Relaxed surfaces of TlLaSe2 (Fd-3m)

Miller indices refer to the conventional cell with roughly a = 12.7 Å. A slab's termination, or an adsorbate's site, needn't be the most stable one. Unless it was free, the lattice is the bulk crystal's, which may come from another functional.

A (100) slab (8 La, 16 Se and 8 Tl atoms), relaxed in r2SCAN+rVV10:
32
Lattice="8.9369 0 0 0 8.9369 0 0 0 25.4042" pbc="T T F"
Se 0.278 0 7.897
Se 4.19 0 7.897
Tl 6.703 2.147 7.98
Tl 6.703 6.789 7.98
La 2.234 2.206 8.121
Se 0.216 4.468 8.124
Se 4.253 4.468 8.124
La 2.234 6.731 8.121
Tl 0.022 0 11.048
Tl 4.446 0 11.048
Se 2.234 2.433 11.005
Se 2.234 6.503 11.005
La 4.484 4.468 11.109
La 8.922 4.468 11.109
Se 6.703 2.436 11.224
Se 6.703 6.501 11.224
Se 4.67 4.468 14.18
Se 8.735 4.468 14.18
La 6.703 2.249 14.295
La 6.703 6.687 14.295
Se 4.668 0 14.399
Se 8.738 0 14.399
Tl 2.234 2.212 14.356
Tl 2.234 6.725 14.356
La 0.029 0 17.283
La 4.44 0 17.283
Se 6.703 2.018 17.28
Se 6.703 6.919 17.28
Tl 0.087 4.468 17.425
Tl 4.382 4.468 17.425
Se 2.234 1.956 17.508
Se 2.234 6.981 17.508

A (210) slab (16 La, 32 Se and 16 Tl atoms), relaxed in r2SCAN+rVV10:
64
Lattice="12.6387 0 0 -6.3193 14.1305 0 0 0 25.9139" pbc="T T F"
Se 6.735 7.121 7.898
Se 3.36 0.25 7.953
Tl 12.552 0.041 8.127
Tl 3.467 7.246 8.133
La 6.268 0.206 8.192
Se -0.115 7.104 8.218
Se 2.863 14.126 8.17
La -3.109 7.172 8.27
Tl 6.418 9.787 9.29
Se 6.065 2.707 9.441
La 3.092 2.668 9.525
Tl 9.317 2.71 9.515
Se -2.937 9.715 9.55
Se 3.007 9.963 9.487
Se 0.081 2.783 9.635
La 0.096 9.682 9.608
Se 0.062 12.591 10.476
Tl 6.384 5.708 10.619
La 3.114 12.703 10.725
Tl -3.199 12.758 10.672
Se 3.013 5.435 10.792
La 0.015 5.572 10.809
Se 9.636 5.915 10.827
Se 6.119 12.852 10.981
Se -0.1 8.344 12.133
Se 2.965 1.547 12.192
Tl 3.17 8.512 12.25
Se 9.55 1.207 12.303
Tl 6.248 1.336 12.259
La -0.082 1.404 12.312
La -3.133 8.497 12.338
Se 6.506 8.558 12.393
Se 0.187 4.16 13.521
La 3.186 4.22 13.576
La 6.237 11.313 13.602
Se 3.23 11.51 13.611
Tl 9.489 4.205 13.664
Se -3.354 11.171 13.722
Tl -0.072 11.382 13.655
Se 6.219 4.374 13.781
Se 6.119 13.996 14.933
Se 3.317 6.802 15.087
La 6.334 7.145 15.104
Se 9.332 7.282 15.121
La 9.433 0.015 15.189
Tl -3.199 14.09 15.242
Tl 0.065 7.009 15.295
Se 6.381 0.127 15.438
La 6.415 3.036 16.306
Se 6.401 9.935 16.279
Se 9.327 2.754 16.427
Se 3.382 3.002 16.364
La -3.227 10.05 16.389
Tl 2.998 10.008 16.399
Se -0.255 10.01 16.473
Tl 0.099 2.93 16.624
La 3.211 5.545 17.644
Se 6.205 5.614 17.696
La -0.051 12.512 17.722
Se 2.863 12.721 17.744
Tl 9.786 5.471 17.781
Tl 6.233 12.677 17.786
Se 0.416 5.596 18.016
Se -2.959 12.467 17.961
